Relaxed point defects in Hf2N (P42/mnm)

Each is one defect in a periodic cell, named by the atoms that it adds and removes. Nearby atoms may have rearranged, and its site needn't be the most stable one. Unless it was free, the lattice is the bulk crystal's, which may come from another functional.

Cu in place of one Hf atom (CuHf31N16), relaxed in r2SCAN:
48
Lattice="5.3247 5.3247 -6.4992 5.3247 -5.3247 -6.4992 -5.3247 -5.3247 -6.4992" pbc="T T T"
Hf 4.307 -4.148 -17.922
Hf 3.723 -6.807 -16.281
N 2.645 -7.936 -14.647
Hf 4.286 -4.188 -14.63
N 2.667 -2.669 -14.622
N 7.989 -2.643 -14.609
N 0.021 -10.595 -12.997
Hf 3.682 -6.857 -12.997
N 5.318 -5.316 -12.996
Hf 1.629 -3.815 -12.997
Hf 3.719 -1.532 -12.996
Hf 9.017 -1.508 -12.997
Hf 1.034 -6.486 -11.37
Hf -1.031 -4.174 -11.368
Hf 4.286 -4.188 -11.363
N 2.667 -2.67 -11.371
N 7.989 -2.643 -11.384
Hf 1.035 -1.151 -11.383
Hf 6.36 -1.11 -11.375
Hf 4.247 1.157 -11.361
N 2.646 -7.936 -11.345
Hf -1.619 -6.849 -9.755
N 0.046 0.044 -9.793
Hf 6.945 1.538 -9.751
Hf 3.723 -6.807 -9.712
N -0.006 -5.306 -9.748
Hf 1.621 -3.787 -9.743
Hf 3.705 -1.524 -9.739
N 5.319 0.019 -9.745
Hf 1.656 1.563 -9.731
Hf 1.035 -6.434 -8.118
Hf -1.078 -4.168 -8.133
Hf 4.307 -4.148 -8.07
N 2.643 -2.65 -8.122
Hf 6.359 -1.161 -8.123
Hf 1.025 -1.122 -8.132
Hf 4.293 1.151 -8.126
N -0.034 -5.297 -6.497
Cu -3.375 -4.429 -6.498
Hf 1.592 -3.772 -6.498
Hf 3.655 -1.484 -6.497
N 5.315 -0.018 -6.497
Hf 1.603 1.547 -6.497
N 2.643 -2.65 -4.873
Hf 1.025 -1.122 -4.863
Hf 1.655 1.562 -3.263
N 0.045 0.044 -3.202
Hf 1.035 -1.151 -1.612

Cu in place of one N atom (CuHf32N15), relaxed in r2SCAN:
48
Lattice="5.3247 5.3247 -6.4992 5.3247 -5.3247 -6.4992 -5.3247 -5.3247 -6.4992" pbc="T T T"
Hf 4.184 -4.184 -17.661
Hf 4.223 -4.223 -14.608
N 2.665 -2.665 -14.601
Hf 1.544 -3.717 -12.998
Hf 3.717 -1.544 -12.998
Hf 1.114 -6.379 -11.39
Hf -1.114 -4.271 -11.39
Hf 4.223 -4.223 -11.389
N 2.665 -2.665 -11.395
Hf 6.379 -1.114 -11.39
Hf 4.271 1.114 -11.39
Hf 1.141 -1.141 -11.162
Hf -1.568 -1.568 -9.753
Hf 1.568 1.568 -9.753
Hf -1.567 -6.892 -9.749
N 0 -5.325 -9.749
Hf 1.567 -3.757 -9.749
Hf 3.757 -1.567 -9.749
N 0 0 -9.661
N 5.325 0 -9.749
Hf 6.892 1.567 -9.749
Hf 4.184 -4.184 -8.335
N -2.651 -2.651 -8.164
N 2.651 2.651 -8.164
Hf 1.054 -6.439 -8.108
Hf -1.054 -4.21 -8.108
N 2.66 -2.66 -8.102
Hf 1.101 -1.101 -8.108
Hf 6.439 -1.054 -8.108
Hf 4.21 1.054 -8.108
N 0 -5.325 -6.499
Hf 1.608 -3.781 -6.499
Hf -3.628 -3.628 -6.499
Hf 3.781 -1.608 -6.499
Hf -1.546 -1.546 -6.499
N 0 0 -6.499
N 5.325 0 -6.499
Hf 1.546 1.546 -6.499
Hf 3.628 3.628 -6.499
N 2.66 -2.66 -4.896
Hf 1.101 -1.101 -4.89
N -2.651 -2.651 -4.834
N 2.651 2.651 -4.834
N 0 0 -3.337
Hf -1.568 -1.568 -3.245
Hf 1.568 1.568 -3.245
Hf 1.141 -1.141 -1.836
Cu 0 0 0

Sn in place of one Hf atom (Hf31N16Sn), relaxed in r2SCAN:
48
Lattice="5.3247 5.3247 -6.4992 5.3247 -5.3247 -6.4992 -5.3247 -5.3247 -6.4992" pbc="T T T"
Hf 4.342 -4.115 -17.895
Hf 3.702 -6.776 -16.322
Hf 4.318 -4.157 -14.634
N 2.656 -2.69 -14.625
N 7.982 -2.658 -14.62
Hf 3.689 -6.842 -12.996
Hf 1.656 -3.854 -12.997
Hf 3.684 -1.544 -12.997
Hf 8.956 -1.544 -12.996
N 10.524 -0.121 -12.997
Hf 1.037 -6.523 -11.385
Hf -1.014 -4.186 -11.381
Hf 4.318 -4.157 -11.359
N 2.656 -2.69 -11.368
N 7.982 -2.658 -11.373
Hf 1.037 -1.167 -11.384
Hf 6.314 -1.151 -11.385
Hf 4.292 1.178 -11.36
Hf -1.633 -6.838 -9.75
N 0.002 -5.326 -9.756
N 0.033 0.032 -9.77
Hf 6.972 1.501 -9.753
Hf 3.702 -6.776 -9.671
Hf 1.648 -3.824 -9.74
Hf 3.692 -1.513 -9.743
N 5.327 -0.001 -9.738
Hf 1.667 1.524 -9.744
N -2.519 -2.519 -8.275
Hf 0.989 -6.475 -8.109
Hf -1.033 -4.147 -8.134
Hf 4.342 -4.115 -8.098
N 2.647 -2.667 -8.123
Hf 6.362 -1.198 -8.109
Hf 1.042 -1.136 -8.136
Hf 4.311 1.139 -8.113
N -0.052 -5.321 -6.497
Sn -3.68 -3.946 -6.497
Hf 1.606 -3.796 -6.497
Hf 3.639 -1.487 -6.497
N -0.001 -0.002 -6.497
N 5.315 -0.032 -6.497
Hf 1.63 1.506 -6.497
N 2.647 -2.667 -4.872
Hf 1.042 -1.136 -4.858
N -2.519 -2.52 -4.72
Hf 1.667 1.524 -3.251
N 0.033 0.032 -3.225
Hf 1.037 -1.167 -1.611

Sn in place of one N atom (Hf32N15Sn), relaxed in r2SCAN:
48
Lattice="5.3247 5.3247 -6.4992 5.3247 -5.3247 -6.4992 -5.3247 -5.3247 -6.4992" pbc="T T T"
Hf 4.321 -3.974 -17.548
Hf 3.624 -6.762 -16.256
Hf 4.315 -4.112 -14.588
N 2.668 -2.655 -14.586
Hf 3.701 -6.75 -12.997
N 0.005 -5.322 -12.996
Hf 1.618 -3.8 -12.997
Hf 8.779 -1.732 -12.996
Hf 3.572 -1.387 -12.997
Sn 0.018 -0.002 -12.996
Hf 1.027 -6.462 -11.378
Hf -1.018 -4.183 -11.379
Hf 4.315 -4.113 -11.405
N 2.668 -2.655 -11.407
Hf 6.262 -1.224 -11.392
Hf 4.399 1.233 -11.391
Hf 1.01 -1.353 -11.041
Hf 3.659 -1.452 -9.753
N 5.33 0.003 -9.76
Hf 1.708 1.444 -9.757
Hf 7.004 1.454 -9.752
Hf -1.666 -6.776 -9.741
Hf 3.624 -6.762 -9.737
N 0.005 -5.322 -9.734
Hf 1.679 -3.87 -9.742
N 0.004 0.002 -9.625
Hf 4.321 -3.975 -8.445
N -2.61 -2.613 -8.19
N 2.62 2.621 -8.189
Hf 0.937 -6.549 -8.102
Hf -0.926 -4.092 -8.103
N 2.668 -2.664 -8.089
Hf 1.022 -1.204 -8.086
Hf 6.352 -1.138 -8.116
Hf 4.307 1.142 -8.115
N 0.004 -5.321 -6.497
Hf 1.758 -3.926 -6.498
Hf -3.44 -3.581 -6.497
Hf 3.717 -1.521 -6.497
N 0.005 0.005 -6.497
Hf 1.634 1.435 -6.497
N 2.668 -2.664 -4.906
Hf 1.022 -1.204 -4.909
N -2.61 -2.613 -4.804
N 2.62 2.621 -4.805
N 0.004 0.002 -3.369
Hf 1.708 1.444 -3.237
Hf 1.009 -1.354 -1.954

Ta in place of one Hf atom (Hf31N16Ta), relaxed in r2SCAN:
48
Lattice="5.3247 5.3247 -6.4992 5.3247 -5.3247 -6.4992 -5.3247 -5.3247 -6.4992" pbc="T T T"
Hf 4.293 -4.182 -17.877
Hf 3.726 -6.869 -16.244
Hf 4.272 -4.204 -14.62
N 2.664 -2.664 -14.623
Hf 3.716 -6.876 -12.996
N 0.001 -5.323 -12.996
Hf 1.603 -3.776 -12.997
Hf 3.734 -1.551 -12.997
Hf 9.068 -1.523 -12.996
N 5.33 -0.001 -12.996
Hf 1.051 -6.46 -11.381
Hf -1.058 -4.206 -11.366
Hf 4.272 -4.203 -11.373
N 2.664 -2.664 -11.37
Hf 1.086 -1.093 -11.375
Hf 6.388 -1.119 -11.367
Hf 4.248 1.105 -11.381
Hf 1.609 1.548 -9.757
Hf -1.598 -6.87 -9.748
Hf 3.726 -6.869 -9.75
N 0.003 -5.326 -9.747
Hf 1.604 -3.78 -9.747
Hf 3.727 -1.546 -9.745
N 0.004 0.003 -9.75
N 5.327 -0.001 -9.747
Hf 6.928 1.545 -9.747
Hf 1.063 -6.444 -8.127
Hf -1.076 -4.219 -8.113
Hf 4.294 -4.181 -8.116
N -2.663 -2.668 -8.103
N 2.661 -2.664 -8.123
Hf 1.064 -1.112 -8.121
Hf 6.376 -1.136 -8.113
Hf 4.267 1.118 -8.127
N 2.673 2.67 -8.12
N -5.283 -5.286 -6.497
Ta -3.711 -3.774 -6.497
Hf 1.611 -3.783 -6.497
Hf 3.713 -1.531 -6.498
N 0.001 -0.001 -6.497
Hf 1.611 1.55 -6.497
N -2.663 -2.668 -4.892
N 2.661 -2.664 -4.872
Hf 1.064 -1.112 -4.874
N 2.673 2.67 -4.875
N 0.004 0.003 -3.244
Hf 1.609 1.548 -3.239
Hf 1.086 -1.093 -1.619

Ta in place of one N atom (Hf32N15Ta), relaxed in r2SCAN:
48
Lattice="5.3247 5.3247 -6.4992 5.3247 -5.3247 -6.4992 -5.3247 -5.3247 -6.4992" pbc="T T T"
Hf 4.362 -4.182 -17.824
Hf 3.678 -6.786 -16.277
N 5.339 -5.302 -16.121
N 2.749 -2.686 -14.67
N 7.897 -2.631 -14.658
N 2.653 -7.947 -14.645
Hf 4.314 -4.174 -14.602
Hf 3.685 -6.845 -12.996
N 5.312 -5.335 -12.997
N 0.035 -5.233 -12.997
Hf 1.657 -3.699 -12.997
Hf 3.626 -1.445 -12.997
Hf 8.428 -1.38 -12.997
Ta 0.086 -1.053 -12.997
Hf 1.056 -6.4 -11.393
Hf 4.314 -4.174 -11.392
Hf -1.022 -4.072 -11.41
Hf 4.289 1.198 -11.35
N 2.653 -7.947 -11.348
N 2.749 -2.686 -11.323
N 7.897 -2.631 -11.335
Hf 6.206 -1.155 -11.346
Hf 1.275 -1.144 -10.942
N 5.339 -5.302 -9.872
Hf -1.563 -6.841 -9.828
N -0.017 -5.249 -9.788
Hf 7.032 1.474 -9.801
Hf 3.678 -6.786 -9.716
Hf 1.707 -3.851 -9.693
Hf 3.762 -1.517 -9.666
N 5.308 0.076 -9.706
Hf 1.622 1.583 -9.729
Hf 4.362 -4.182 -8.169
Hf 0.881 -6.48 -8.148
Hf -1.036 -4.126 -8.144
N 2.723 -2.695 -8.064
Hf 1.067 -1.181 -8.064
Hf 6.38 -1.075 -8.101
Hf 4.303 1.252 -8.083
N -0.071 -5.294 -6.497
Hf -3.681 -3.8 -6.497
Hf 1.636 -3.812 -6.497
Hf 3.743 -1.496 -6.497
Hf 1.593 1.491 -6.497
N 2.723 -2.695 -4.93
Hf 1.067 -1.181 -4.931
Hf 1.622 1.583 -3.265
Hf 1.275 -1.144 -2.052

Pd in place of one Hf atom (Hf31N16Pd), relaxed in r2SCAN:
48
Lattice="5.3247 5.3247 -6.4992 5.3247 -5.3247 -6.4992 -5.3247 -5.3247 -6.4992" pbc="T T T"
Hf 4.311 -4.133 -17.922
Hf 3.709 -6.801 -16.291
N 2.681 -7.9 -14.674
Hf 4.298 -4.179 -14.635
N 2.665 -2.667 -14.622
N 7.983 -2.656 -14.616
Hf 3.672 -6.852 -12.996
N 5.313 -5.324 -12.996
Hf 1.64 -3.827 -12.996
Hf 3.717 -1.53 -12.997
Hf 8.992 -1.524 -12.996
Hf 1.028 -6.493 -11.37
Hf -1.023 -4.172 -11.371
Hf 4.298 -4.179 -11.358
N 2.666 -2.667 -11.371
N 7.983 -2.657 -11.377
Hf 1.027 -1.157 -11.39
Hf 6.351 -1.124 -11.377
Hf 4.275 1.165 -11.355
N 2.681 -7.898 -11.318
Hf -1.624 -6.842 -9.754
N 0.002 -5.31 -9.755
N 0.046 0.043 -9.804
Hf 3.708 -6.801 -9.702
Hf 1.63 -3.795 -9.745
Hf 3.701 -1.518 -9.74
N 5.327 0.015 -9.739
Hf 1.669 1.549 -9.735
Hf 6.955 1.529 -9.749
Hf 1.027 -6.449 -8.117
Hf -1.049 -4.16 -8.139
Hf 4.312 -4.133 -8.071
N 2.642 -2.649 -8.124
Hf 6.353 -1.169 -8.123
Hf 1.021 -1.128 -8.138
Hf 4.302 1.153 -8.123
N -0.034 -5.296 -6.497
N 5.241 -5.317 -6.497
Pd -3.373 -4.347 -6.501
Hf 1.597 -3.78 -6.497
Hf 3.647 -1.481 -6.497
N 5.315 -0.026 -6.497
Hf 1.606 1.529 -6.497
N 2.642 -2.649 -4.871
Hf 1.02 -1.129 -4.857
Hf 1.669 1.549 -3.259
N 0.046 0.043 -3.19
Hf 1.027 -1.158 -1.605

Pd in place of one N atom (Hf32N15Pd), relaxed in r2SCAN:
48
Lattice="5.3247 5.3247 -6.4992 5.3247 -5.3247 -6.4992 -5.3247 -5.3247 -6.4992" pbc="T T T"
Hf 4.326 -4.097 -17.754
Hf 3.593 -6.752 -16.246
N 5.318 -5.326 -16.139
N 2.683 -7.934 -14.674
N 7.957 -2.655 -14.662
Hf 4.324 -4.121 -14.607
N 2.673 -2.666 -14.624
Hf 3.685 -6.735 -12.996
N 5.328 -5.287 -12.997
Hf 1.634 -3.802 -12.997
Hf 8.868 -1.529 -12.997
Hf 3.531 -1.394 -12.996
Pd 0.444 -0.265 -12.996
Hf 1.013 -6.44 -11.376
Hf -1.033 -4.163 -11.37
Hf 4.324 -4.121 -11.386
N 2.673 -2.666 -11.369
Hf 6.263 -1.191 -11.4
Hf 4.37 1.238 -11.38
N 2.683 -7.934 -11.319
N 7.957 -2.655 -11.331
Hf 0.978 -1.415 -10.958
N 5.318 -5.326 -9.854
Hf -1.642 -6.82 -9.768
N 5.309 0.018 -9.759
Hf 7.024 1.425 -9.788
Hf 1.663 1.474 -9.755
Hf 3.593 -6.753 -9.747
N -0.016 -5.306 -9.735
Hf 1.7 -3.9 -9.706
Hf 3.683 -1.495 -9.726
Hf 4.326 -4.097 -8.239
Hf 0.939 -6.516 -8.094
Hf -0.955 -4.087 -8.114
N 2.686 -2.678 -8.084
Hf 1.04 -1.18 -8.059
Hf 6.338 -1.115 -8.117
Hf 4.292 1.162 -8.124
N -0.04 -5.311 -6.497
Hf 1.704 -3.877 -6.497
Hf -3.563 -3.565 -6.497
Hf 3.708 -1.511 -6.497
N 5.314 0.035 -6.497
Hf 1.641 1.508 -6.497
N 2.686 -2.678 -4.91
Hf 1.04 -1.18 -4.936
Hf 1.663 1.474 -3.239
Hf 0.978 -1.415 -2.036

Mn in place of one Hf atom (Hf31MnN16, net moment 3.2 μB), relaxed in r2SCAN:
48
Lattice="5.3247 5.3247 -6.4992 5.3247 -5.3247 -6.4992 -5.3247 -5.3247 -6.4992" pbc="T T T"
Hf 4.262 -4.209 -17.907
Hf 4.233 -4.25 -14.623
N 2.658 -2.68 -14.626
Hf 1.572 -3.766 -12.998
Hf 3.778 -1.614 -12.998
N 5.295 -0.003 -12.998
Hf 1.078 -6.447 -11.37
Hf 4.233 -4.25 -11.374
Hf -1.086 -4.236 -11.368
N 2.658 -2.68 -11.371
Hf 1.116 -1.062 -11.407
Hf 6.414 -1.086 -11.368
Hf 4.203 1.078 -11.37
Hf -1.558 -1.558 -9.769
N 0.022 0.022 -9.778
Hf -1.577 -6.902 -9.749
N -0.003 -5.327 -9.749
Hf 1.572 -3.752 -9.749
Hf 3.748 -1.577 -9.749
N 5.322 -0.003 -9.749
Hf 1.589 1.589 -9.739
Hf 6.897 1.572 -9.749
Hf 1.089 -6.411 -8.13
Hf -1.122 -4.246 -8.128
Hf 4.262 -4.209 -8.09
N -2.685 -2.685 -8.101
N 2.645 -2.666 -8.127
Hf 1.075 -1.091 -8.124
Hf 6.403 -1.122 -8.128
Hf 4.239 1.089 -8.13
N 2.67 2.67 -8.112
N -5.271 -5.271 -6.499
Hf 1.558 -3.753 -6.499
Mn -3.735 -3.735 -6.499
Hf -1.591 -1.591 -6.499
Hf 3.71 -1.547 -6.499
N -0.007 -0.007 -6.499
N 5.322 -0.03 -6.499
Hf 1.572 1.572 -6.499
Hf 3.76 3.76 -6.499
N -2.685 -2.685 -4.897
N 2.645 -2.666 -4.872
Hf 1.075 -1.091 -4.875
N 2.67 2.67 -4.887
Hf 1.589 1.589 -3.26
Hf -1.558 -1.558 -3.229
N 0.022 0.022 -3.221
Hf 1.116 -1.062 -1.591

Mn in place of one N atom (Hf32MnN15), relaxed in r2SCAN:
48
Lattice="5.3247 5.3247 -6.4992 5.3247 -5.3247 -6.4992 -5.3247 -5.3247 -6.4992" pbc="T T T"
Hf 4.106 -4.306 -17.675
Hf 6.81 -3.655 -16.259
Hf 4.156 -4.299 -14.592
N 2.664 -2.658 -14.593
Hf 1.575 -8.891 -12.997
N 0.006 -5.322 -12.997
Hf 6.818 -3.684 -12.997
Hf 1.443 -3.614 -12.996
Hf 3.811 -1.624 -12.996
Hf 1.196 -6.289 -11.38
Hf -1.186 -4.354 -11.381
Hf 4.156 -4.299 -11.401
N 2.664 -2.658 -11.4
Hf 6.448 -1.038 -11.378
Hf 4.211 1.044 -11.378
Hf 1.229 -1.013 -11.176
N 0.005 -5.322 -9.752
Hf -1.475 -1.664 -9.761
Hf -1.491 -6.969 -9.746
Hf 1.502 -3.675 -9.746
Hf 6.81 -3.655 -9.733
Hf 3.834 -1.644 -9.748
N 5.33 0.003 -9.742
Hf 6.826 1.65 -9.748
N 0.005 0.003 -9.631
Hf 4.107 -4.306 -8.318
N -2.641 -2.643 -8.167
N 2.65 2.65 -8.166
Hf 1.123 -6.363 -8.116
Hf -1.113 -4.28 -8.116
N 2.672 -2.661 -8.094
Hf 1.18 -1.021 -8.093
Hf 6.521 -0.964 -8.114
Hf 4.139 0.97 -8.113
Mn -5.321 -5.321 -6.497
N 0.005 -5.322 -6.497
Hf 1.524 -3.695 -6.497
Hf 3.893 -1.705 -6.497
Hf -1.482 -1.636 -6.497
N 0.005 0.002 -6.497
Hf 3.76 3.572 -6.497
N 2.672 -2.661 -4.901
Hf 1.18 -1.021 -4.901
N -2.641 -2.643 -4.828
N 2.65 2.65 -4.828
N 0.005 0.003 -3.364
Hf -1.475 -1.664 -3.234
Hf 1.229 -1.013 -1.819
